Relaxed point defects in ScPt8 (I4/mmm)

Each is one defect in a periodic cell, named by the atoms that it adds and removes. Nearby atoms may have rearranged, and its site needn't be the most stable one. Unless it was free, the lattice is the bulk crystal's, which may come from another functional.

One Pt vacancy (Pt63Sc8), relaxed in PBEsol:
71
Lattice="-8.3468 0 7.8526 0 8.3468 7.8526 -16.6936 16.6936 15.7052" pbc="T T T"
Pt -1.36 1.396 1.951
Pt -2.806 2.787 3.943
Sc -4.239 4.108 5.969
Sc -8.326 0.021 7.853
Pt -8.332 2.798 7.853
Pt -5.598 5.531 7.853
Pt -2.833 5.514 7.853
Pt -2.761 8.343 7.853
Pt -9.766 4.181 9.826
Pt -6.954 4.184 9.783
Pt -4.192 6.919 9.795
Pt -9.724 6.97 9.84
Pt -6.978 6.98 9.824
Pt -9.714 9.716 9.824
Pt -6.967 9.726 9.832
Pt -4.169 9.743 9.826
Pt -11.164 5.53 11.815
Pt -8.364 5.6 11.809
Pt -11.094 8.329 11.809
Sc -8.322 8.372 11.819
Pt -5.567 8.353 11.798
Pt -11.153 11.134 11.762
Pt -8.341 11.127 11.798
Pt -5.555 11.139 11.807
Pt -12.516 9.743 13.731
Sc -12.527 12.513 13.727
Pt -9.766 12.528 13.732
Pt -12.539 6.919 13.763
Pt -9.72 6.974 13.768
Pt -9.707 9.743 13.755
Pt -6.9 9.794 13.835
Pt -6.954 12.531 13.775
Sc -16.69 8.35 15.705
Pt -13.928 8.377 15.705
Pt -16.664 11.113 15.705
Pt -13.892 11.149 15.705
Pt -11.161 11.148 15.705
Pt -13.893 13.88 15.705
Pt -11.145 13.895 15.705
Pt -8.359 13.936 15.705
Pt -11.104 16.681 15.705
Pt -18.122 12.501 17.648
Pt -18.067 15.32 17.643
Pt -15.247 18.141 17.575
Pt -12.509 18.087 17.635
Pt -15.297 12.524 17.679
Sc -12.527 12.513 17.683
Pt -15.298 15.334 17.656
Pt -12.512 15.274 17.678
Pt -19.51 13.877 19.595
Pt -16.711 13.947 19.601
Pt -13.907 13.888 19.649
Pt -19.44 16.676 19.601
Sc -16.669 16.719 19.592
Pt -13.914 16.7 19.613
Pt -16.688 19.474 19.613
Pt -13.902 19.485 19.603
Pt -20.859 15.274 21.585
Pt -18.071 15.316 21.57
Pt -15.324 15.327 21.586
Pt -20.856 18.087 21.628
Pt -18.061 18.063 21.586
Pt -15.314 18.073 21.579
Pt -18.122 20.848 21.615
Pt -15.297 20.871 21.584
Pt -22.243 16.708 23.558
Pt -19.51 19.442 23.558
Pt -16.697 22.279 23.558
Sc -20.933 20.801 25.441
Pt -22.254 22.234 27.467
Pt -23.644 23.681 29.46
